Relaxed structures: amorphous Sb25Ge8Te40S27

A learned potential made each cell by melting and quenching, and DFT then relaxed it at 0 K.

A cell of the glass, with its volume free (Ge8S26Sb24Te39), relaxed in r2SCAN+rVV10:
97
Lattice="14.5977 0 0 0 14.5977 0 0 0 14.5977" pbc="T T T"
S 0.209 4.904 0.468
Te 8.464 4.534 0.575
Sb 10.754 2.469 1.15
Sb 3.024 3.623 1.243
Te 8.259 7.947 1.203
Te 1.14 9.851 1.233
Te 2.257 13.713 1.321
Sb 13.543 6.896 1.412
S 12.694 0.76 1.639
Te 3.897 6.541 1.763
Te 9.064 10.478 1.938
Sb 13.431 11.37 1.896
Te 5.279 2.191 2.23
Ge 8.618 14.455 2.564
Te 11.583 5.222 2.782
S 8.835 2.032 3.121
Te 5.66 9.269 3.298
Te 6.533 13.213 3.328
Sb 3.458 0.489 3.5
Ge 12.108 0.041 3.603
Te 1.665 2.729 3.582
Te 0.875 6.452 3.599
S 10.285 13.312 3.602
Te 12.405 9.442 3.671
Sb 7.139 6.886 3.792
Te 1.909 10.775 3.771
S 13.614 13.357 4.688
Sb 13.498 4.878 4.85
Sb 8.333 10.322 4.885
S 8.951 7.962 5.004
S 12.037 1.663 5.2
Te 3.99 4.951 5.301
Te 3.851 8.823 5.376
Sb 14.587 9.005 5.431
Sb 8.878 1.793 5.719
Te 9.1 4.646 5.692
S 6.331 1.591 5.865
Te 12.306 7.031 6.32
Ge 13.333 0.216 6.363
S 10.405 10.47 6.504
Sb 6.009 13.777 6.463
Te 5.55 6.848 6.647
S 0.848 0.755 6.892
Sb 3.795 2.776 7.017
Te 8.789 13.445 7.047
Te 13.757 10.911 7.42
Te 6.594 10.25 7.692
S 12.239 13.976 8.117
S 12.979 2.969 8.187
Ge 9.11 10.007 8.237
S 2.819 11.369 8.183
S 9.516 2.157 8.391
Te 1.599 7.486 8.418
S 1.926 3.843 8.464
Sb 8.886 4.601 8.535
S 9.348 7.751 8.519
Ge 0.439 2.212 8.555
Sb 13.54 6.146 8.724
Te 6.01 3.16 8.758
Te 4.902 14.501 9.1
Sb 1.026 10.143 9.316
Sb 11.588 1.312 9.533
S 11.092 5.155 9.841
Te 8.892 13.707 9.76
S 12.814 8.132 9.992
Sb 4.332 11.929 10.064
Ge 10.731 7.372 10.24
Sb 0.548 13.459 10.174
Sb 4.994 5.272 10.259
S 0.39 1.297 10.608
Te 9.737 11.103 10.564
S 4.318 8.558 10.821
Sb 6.968 8.753 10.828
S 7.027 6.137 11.245
Sb 2.006 6.214 11.206
S 0.006 4.75 11.366
Te 8.226 2.424 11.507
S 2.499 12.857 11.626
Sb 3.574 0.928 12.018
Te 9.567 8.198 12.347
Te 13.396 13.256 12.358
Te 13.742 10.518 12.61
Te 4.214 3.798 12.69
Sb 9.709 4.633 12.662
Te 6.772 10.901 12.804
Te 11.961 2.706 12.99
Ge 3.868 8.46 12.994
S 1.686 7.814 13.053
S 5.466 14.569 13.171
Ge 13.463 4.853 13.31
S 12.083 6.503 13.595
Sb 6.736 2.069 13.92
Te 4.303 10.735 14.128
Te 5.487 6.61 14.161
Te 1.661 1.223 14.277
Te 11.668 10.375 14.5
Te 9.003 0.19 14.565

A cell of the glass, with its volume free (Ge8S28Sb26Te41), relaxed in r2SCAN+rVV10:
103
Lattice="14.8886 0 0 0 14.8886 0 0 0 14.8886" pbc="T T T"
S 13.914 5.202 0.002
S 1.042 8.31 0.042
Te 0.641 2.349 0.119
Te 11.429 8.411 0.266
Sb 4.966 6.17 0.459
Te 9.228 12.77 0.546
Sb 1.887 13.35 0.643
Sb 5.532 13.282 1.138
Sb 6.524 3.006 1.168
Sb 0.973 6.118 1.303
Sb 12.084 14.36 1.267
Ge 12.564 6.296 1.368
S 7.7 7.459 1.427
Ge 3.876 9.658 1.501
Sb 14.164 10.342 1.528
S 10.971 4.908 2.121
Te 14.756 0.608 2.156
Te 3.921 3.19 2.264
S 1.265 11.549 2.333
S 3.546 14.121 2.378
S 5.899 10.43 2.59
S 12.266 11.789 2.553
S 7.584 4.7 2.658
S 7.383 1.309 2.82
Te 3.855 7.161 2.79
S 13.955 7.137 2.898
Ge 7.412 8.847 3.124
S 11.074 0.306 3.429
S 9.366 9.887 3.481
Ge 7.713 3.115 4.178
Sb 9.399 13.519 4.179
Ge 11.407 4.84 4.307
Sb 4.594 1.549 4.462
Ge 12.829 11.948 4.7
S 13.432 3.934 4.773
S 13.904 10.15 5.337
Te 14.319 13.986 5.347
Te 1.917 2.136 5.356
Te 11.435 7.247 5.382
Te 7.089 7.593 5.377
Te 2.25 4.881 5.485
Sb 1.304 11.352 5.543
Te 9.853 3.213 5.625
S 6.013 3.252 5.622
Sb 14.465 5.931 5.786
Sb 5.239 10.221 5.775
S 10.875 12.207 5.798
Te 4.107 12.973 5.778
Te 2.349 8.684 5.854
Sb 9.093 9.637 5.943
S 7.502 11.521 6.004
Te 8.367 0.217 6.368
Sb 12.341 0.169 7.161
Te 10.929 6.303 7.941
S 1.445 11.762 8.001
Te 4.381 1.078 8.147
Te 13.831 4.721 8.399
Te 4.856 4.921 8.375
Sb 5.093 13.167 8.445
Sb 8.026 13.231 8.482
Te 5.213 10.065 8.602
Te 14.537 0.956 8.682
Sb 2.001 4.017 8.748
Sb 2.158 9.498 8.709
Te 8.335 6.42 8.947
Te 14.087 9.015 8.852
Te 11.492 12.916 8.866
Sb 6.767 2.193 9.091
S 2.071 6.424 9.497
Te 10.755 2.66 9.8
Ge 14.744 6.714 9.799
Te 8.294 9.058 9.834
S 7.675 0.126 10.196
Sb 14.843 12.919 10.536
Te 5.52 5.531 10.928
Te 10.864 9.078 10.981
Sb 13.151 1.688 11.123
S 1.5 3.235 11.113
Te 4.487 12.986 11.293
Sb 2.529 0.989 11.412
Te 11.959 13.987 11.415
Te 2.248 11.285 11.455
Te 5.953 2.896 11.761
Sb 9.358 4.104 11.758
Te 14.041 10.328 11.803
S 14.363 6.524 11.996
Te 7.465 11.635 12.042
S 0.498 14.657 12.27
S 11.349 5.384 12.51
Sb 1.645 7.556 12.641
Ge 10.434 7.355 12.981
S 8.21 7.154 13.1
Te 10.103 11.158 13.112
Sb 8.2 14.295 13.273
Te 2.723 5.164 13.777
Te 4.894 8.637 13.893
Te 9.36 2.373 14.066
Te 3.097 1.321 14.208
Te 13.701 11.982 14.176
S 6.08 0.181 14.273
Te 12.067 1.901 14.334
Sb 7.673 9.156 14.506
S 4.01 12.087 14.54

A cell of the glass, with its volume free (Ge8S26Sb24Te39), relaxed in r2SCAN+rVV10:
97
Lattice="14.6021 0 0 0 14.6021 0 0 0 14.6021" pbc="T T T"
Te 10.596 4.365 0.131
Sb 10.272 7.772 0.054
S 3.603 4.59 0.154
S 12.861 7.72 0.177
S 5.51 1.526 0.347
Sb 7.87 2.55 0.252
Te 10.304 10.608 0.348
Sb 2.298 9.068 0.386
Sb 12.969 2.47 0.549
S 7.586 8.53 0.781
Te 3.635 12.532 0.812
Te 1.283 1.266 1.024
Sb 13.041 10.811 1.02
Sb 10.159 14.02 1.095
Ge 4.901 3.32 1.475
Sb 1.555 4.172 1.547
Te 12.904 13.561 1.633
S 6.875 4.38 1.717
Te 6.305 12.324 1.819
Te 2.753 7.007 2.34
Te 9.995 1.779 2.748
S 13.271 3.685 2.681
Te 10.423 6.479 2.805
Te 1.794 12.072 2.791
Sb 7.505 9.855 3.131
Sb 13.459 7.233 3.528
S 5.255 8.973 3.649
Te 3.688 3.134 3.707
Te 12.335 9.883 3.71
Ge 14.53 1.983 3.907
S 6.686 0.48 4.075
Te 9.91 12.491 4.206
Te 1.481 8.394 4.41
Ge 8.923 0.199 4.521
Sb 5.45 12.965 4.499
Te 2.262 14.308 4.471
Te 7.647 4.633 4.574
Te 9.403 8.11 4.812
Sb 5.126 5.937 5.14
Te 14.346 11.285 5.389
Te 12.607 0.859 5.537
S 0.59 3.454 5.642
Sb 11.521 4.689 5.733
S 12.913 6.699 5.874
Te 7.303 11.158 5.888
Sb 4.921 9.442 6.071
S 9.024 1.203 6.516
Sb 6.694 2.027 6.48
Te 2.23 12.499 6.619
Te 8.945 5.845 6.803
S 6.142 7.42 6.857
Sb 12.241 12.547 7.038
Ge 13.8 2.523 7.101
Te 3.899 4.274 7.14
Te 11.138 9.813 7.395
Te 2.144 7.05 7.498
S 5.736 14.538 7.632
S 12.33 4.011 7.975
Sb 3.496 0.814 8.256
Te 1.328 9.7 8.328
Te 7.925 3.548 8.734
S 0.277 1.593 8.802
S 8.929 12.696 8.999
S 8.012 9.09 9.074
S 13.469 12.576 9.172
Ge 9.633 10.595 9.339
Sb 5.426 4.84 9.452
S 4.827 9.635 9.507
Te 11.038 0.984 9.722
Sb 13.046 10.222 9.857
Te 2.601 13.321 9.944
Sb 6.624 12.727 10.028
Te 2.344 6.546 10.262
Te 4.41 2.378 10.565
Sb 13.403 2.206 10.723
Te 13.191 6.854 10.816
Sb 2.737 9.334 10.784
Ge 6.627 9.388 10.826
S 10.847 10.495 11.172
Te 10.447 7.047 11.345
Te 7.425 0.315 11.555
Sb 10.052 13.866 11.743
Te 1.784 3.473 11.894
Sb 10.129 4.227 11.936
S 6.905 7.468 11.897
S 7.134 11.191 11.98
S 14.07 0.341 12.2
Te 7.376 4.203 12.52
Te 14.292 10.797 12.506
Te 3.406 14.141 12.457
Ge 13.985 8.248 12.919
Ge 1.414 1.142 13.02
S 1.418 7.394 13.395
S 10.481 0.865 13.643
Te 14.37 4.52 13.728
S 4.433 9.309 13.801
Sb 5.852 7.304 14.175

A cell of the glass, with its volume free (Ge8S28Sb26Te41), relaxed in r2SCAN+rVV10:
103
Lattice="14.8623 0 0 0 14.8623 0 0 0 14.8623" pbc="T T T"
Ge 8.61 9.874 0.132
S 11.942 6.448 0.309
Sb 0.565 9.61 0.516
Te 3.944 12.476 0.62
S 11.045 12.928 1.033
Ge 11.954 8.566 1.068
Sb 4.919 3.564 1.181
S 6.745 9.667 1.644
S 7.564 13.023 1.599
Sb 7.208 0.655 1.679
S 9.996 9.161 1.932
S 12.927 1.114 2.043
Te 4.586 6.37 2.022
Te 0.053 12.635 2.034
Sb 8.991 5.844 2.238
Te 14.808 4.724 2.366
Sb 12.262 3.453 2.528
Ge 6.928 7.597 2.626
Ge 2.492 11.786 2.647
S 2.618 9.569 2.892
Te 13.728 8.518 3.007
S 5.209 0.385 3.083
Sb 9.557 12.602 3.054
Te 13.235 11.183 3.711
S 9.582 0.081 3.924
Te 7.568 4.061 3.921
S 3.332 3.43 4.07
Ge 13.595 0.966 4.16
S 0.951 1.12 4.286
Te 10.513 6.635 4.523
S 3.261 12.639 4.566
Sb 0.976 3.54 4.809
Sb 4.516 5.516 4.804
S 12.669 2.792 5.007
Te 6.64 8.204 5.108
Te 6.714 12.294 5.096
Sb 6.488 0.312 5.221
S 12.937 13.992 5.222
Te 2.12 6.985 5.446
Sb 3.295 9.593 5.378
Sb 1.097 12.669 5.787
Sb 8.392 5.805 6.141
Sb 10.688 14.719 6.137
S 1.118 10.281 6.335
S 4.324 0.289 6.432
Te 10.574 11.901 6.687
Te 10.068 3.475 7.145
S 6.25 3.353 7.206
Te 13.865 5.579 7.445
S 2.704 3.142 7.639
Te 12.522 8.821 7.63
Sb 7.908 12.14 7.637
Ge 4.635 2.01 7.801
S 8.055 0.285 7.868
Te 13.95 2.829 8.23
Te 2.207 13.684 8.212
Ge 1.956 6.056 8.429
Te 10.22 7.464 8.433
Te 7.14 9.485 8.418
Te 4.597 10.578 8.548
Te 4.867 6.46 8.763
Sb 8.136 2.517 8.973
Sb 11.692 5 9.147
S 1.488 8.3 9.076
Te 13.094 14.55 9.123
Te 14.84 12.466 9.359
Sb 1.529 2.345 9.674
Sb 9.569 14.052 9.8
S 4.749 1.398 9.994
Ge 3.584 8.492 9.979
Te 5.032 13.797 9.954
Sb 12.919 9.56 10.371
S 10.108 1.45 10.509
Te 8.215 5.679 10.575
Te 10.227 10.175 11.004
Te 2.037 4.771 11.06
Sb 5.472 5.015 11.25
Te 13.321 6.863 11.238
Te 7.294 13.463 11.52
Te 12.817 0.68 11.856
Te 1.551 7.915 12.024
Te 11.321 12.697 11.985
Sb 7.013 8.312 12.077
Te 10.207 4.304 12.505
Te 2.226 0.59 12.839
S 5.093 6.905 12.769
Sb 7.404 1.58 13.015
Te 14.491 3.924 13.024
Sb 10.919 7.023 12.986
S 5.995 10.453 13.016
Te 2.068 10.555 12.995
Te 14.742 14.064 13.167
Te 12.935 10.059 14.048
S 8.309 7.702 14.106
S 9.365 0.737 14.238
Te 12.145 2.894 14.219
S 3.296 3.892 14.207
Sb 9.284 13.054 14.228
Te 7.22 4.137 14.494
S 5.712 0.628 14.578
Te 1.407 6.986 14.66
Sb 1.356 2.474 14.794
Sb 4.519 9.762 14.816

A cell of the glass, with its volume free (Ge8S26Sb24Te39), relaxed in r2SCAN+rVV10:
97
Lattice="14.5064 0 0 0 14.5064 0 0 0 14.5064" pbc="T T T"
Sb 6.703 8.126 0.029
Ge 0.086 8.607 0.3
Te 12.275 9.843 0.265
S 3.444 6.801 0.351
S 8.718 9.446 0.484
Te 7.522 13.088 0.515
Te 12.389 4.088 0.932
Ge 5.518 11.463 0.983
S 1.649 9.941 1.165
Te 6.739 2.945 1.323
S 3.675 12.622 1.527
S 14.348 6.813 1.626
Te 11.44 14.281 1.57
Te 13.884 12.823 1.699
Ge 1.986 6.087 1.933
Te 1.942 3.552 2.039
S 8.914 6.174 1.975
Te 1.114 0.243 2.644
Ge 10.53 4.914 2.75
Sb 8.968 8.691 2.831
Te 11.828 8.838 2.857
S 5.859 10.589 3.027
Te 9.909 11.661 3.329
Sb 12.75 2.03 3.367
Te 5.488 1.358 3.451
Sb 1.12 9.205 3.474
S 2.759 7.337 3.616
Ge 4.095 11.887 3.621
Te 9.916 2.582 3.766
Te 7.87 13.56 3.954
Te 13.935 4.502 4.559
S 2.445 10.862 4.714
Te 6.881 4.839 4.866
Te 11.599 6.016 4.946
Te 6.06 7.463 5.018
Te 1.157 0.062 5.435
Te 4.505 13.786 5.397
S 2.983 4.099 5.479
Te 12.831 14.475 5.478
Te 9.48 0.04 5.935
S 9.841 8.658 6.022
Te 13.059 11.16 6.053
Sb 10.208 11.133 6.244
Te 6.699 11.07 6.439
Sb 9.558 4.207 6.585
Sb 5.061 3.276 6.779
Sb 3.184 6.623 6.78
Sb 1.411 3.095 7.124
Te 13.783 8.67 7.082
Sb 7.621 8.503 7.222
S 3.586 8.962 7.843
Te 12.101 3.418 7.987
Sb 7.159 14.123 7.974
S 5.011 5.47 8.173
Te 0.955 5.75 8.452
S 1.178 11.681 8.472
Sb 12.054 0.602 8.561
S 3.26 2.253 8.562
Te 7.52 2.461 8.675
Te 9.406 6.116 8.787
Sb 5.011 11.139 8.917
S 0.01 0.603 8.953
S 10.585 10.292 8.977
S 9.045 13.315 9.365
Sb 12.06 8.396 9.476
Sb 1.744 9.416 9.472
S 5.437 13.573 9.712
Sb 3.444 4.735 10.151
Te 7.201 9.894 10.226
Sb 12.028 11.949 10.285
Sb 10.394 3.982 10.444
Sb 1.996 12.942 10.359
Ge 5.812 1.752 10.803
Sb 14.053 2.2 10.875
S 11.848 1.156 11.025
Te 3.891 7.46 11.129
S 13.3 9.977 11.05
S 3.15 10.846 11.109
Te 12.652 5.34 11.518
Sb 7.889 12.651 11.462
Te 5.807 4.289 11.816
Sb 7.681 7.215 11.826
S 9.931 8.313 11.934
Te 8.078 1.148 12.186
Te 14.49 12.694 12.407
Te 10.435 12.189 12.604
S 1.872 4.389 12.664
S 0.535 7.897 12.745
Ge 2.333 6.554 12.945
Te 8.953 4.878 13.124
Te 0.497 0.797 13.159
Te 3.984 0.826 13.489
Sb 11.068 6.726 13.464
S 5.288 10.041 13.8
Sb 3.994 3.62 14.23
Ge 6.494 0.886 14.255
Te 11.016 1.975 14.33

A cell of the glass, with its volume free (Ge8S28Sb26Te41), relaxed in r2SCAN+rVV10:
103
Lattice="14.912 0 0 0 14.912 0 0 0 14.912" pbc="T T T"
Sb 12.223 7.808 0.345
Sb 3.363 13.969 0.459
Te 13.514 13.32 0.55
Te 14.564 5.15 0.735
Te 3.401 3.301 0.76
S 8.774 1.508 1.076
S 2.421 11.827 1.235
Te 6.247 7.34 1.384
Te 9.884 9.059 1.423
S 12.551 2.098 1.453
Sb 0.757 2.612 1.579
Te 5.952 13.681 1.628
Sb 6.324 1.597 1.809
Te 5.859 9.966 2.073
Te 14.61 9.253 2.173
Te 11.338 5.33 2.381
S 2.226 0.108 2.472
Ge 0.385 6.752 2.608
Sb 11.52 0.268 2.797
Te 2.974 7.042 2.755
Sb 0.72 13.097 2.762
Ge 3.808 4.581 3.006
Sb 11.727 10.869 3.078
Te 9.216 6.865 3.212
S 6.049 4.645 3.35
Te 9.516 12.569 3.69
Te 3.664 10.784 3.812
S 6.324 1.125 4.291
Te 9.946 1.967 4.433
Te 13.779 0.234 4.595
Te 14.227 2.976 4.604
S 14.464 6.431 4.676
S 11.587 9.036 4.722
S 3.346 3.389 4.882
Ge 5.612 3.123 4.952
Sb 7.24 11.445 5.041
S 13.272 11.993 4.988
Sb 6.269 7.89 5.478
Sb 0.819 8.449 5.466
Te 1.748 12.388 5.69
Sb 11.721 3.672 5.759
S 8.231 9.351 5.827
Te 8.49 5.716 6.03
S 4.734 10.025 5.953
Ge 12.588 10.309 6.225
Sb 3.97 13.895 6.482
S 2.258 7.034 6.833
Te 7.774 13.327 7.13
Te 6.683 3.965 7.241
S 14.14 9.098 7.316
Sb 11.161 13.873 7.337
S 11.807 2.068 7.648
S 5.641 7.181 7.758
Te 2.579 1.112 7.868
Sb 14.266 1.75 7.935
Te 14.218 5.562 8.13
Sb 3.678 8.568 8.143
Te 10.868 11.07 8.058
Te 13.969 13.792 8.22
Te 8.63 1.98 8.425
Sb 11.739 6.917 8.611
Te 4.017 12.438 8.896
S 6.553 10.007 9.151
Te 3.137 4.233 9.302
Te 6.37 1.049 9.719
Sb 6.822 12.415 9.741
Te 10.087 14.657 9.855
Sb 13.304 11.045 9.993
Te 10.999 4.731 10.25
Ge 13.563 4.325 10.285
Sb 3.369 0.074 10.421
S 14.353 2.231 10.38
Te 3.406 6.72 10.594
Te 7.88 6.696 10.769
Sb 0.441 7.407 10.927
Te 12.315 8.438 10.957
Ge 7.037 9.13 11.143
Sb 12.792 14.646 11.083
Te 1.196 11.276 11.55
Te 3.208 2.869 11.693
S 12.217 12.3 11.771
Sb 6.474 2.912 11.888
S 14.673 5.29 11.962
Te 8.99 10.592 11.995
Te 1.131 13.989 12.04
S 8.963 2.261 12.329
Te 5.044 12.43 12.549
Te 4.975 9.408 12.839
S 11.825 1.048 13.078
S 9.01 13.771 13.41
S 10.848 6.444 13.52
S 5.997 1.178 13.623
Te 1.178 7.998 13.619
Sb 8.175 7.046 13.661
Te 5.117 6.629 13.791
Ge 8.229 0.879 13.889
S 12.408 9.923 13.928
Sb 7.427 11.979 14.034
S 0.373 1.835 14.173
Sb 14.821 10.422 14.261
Ge 13.324 0.837 14.662
Sb 10.403 4.272 14.724
S 8.004 4.824 14.733
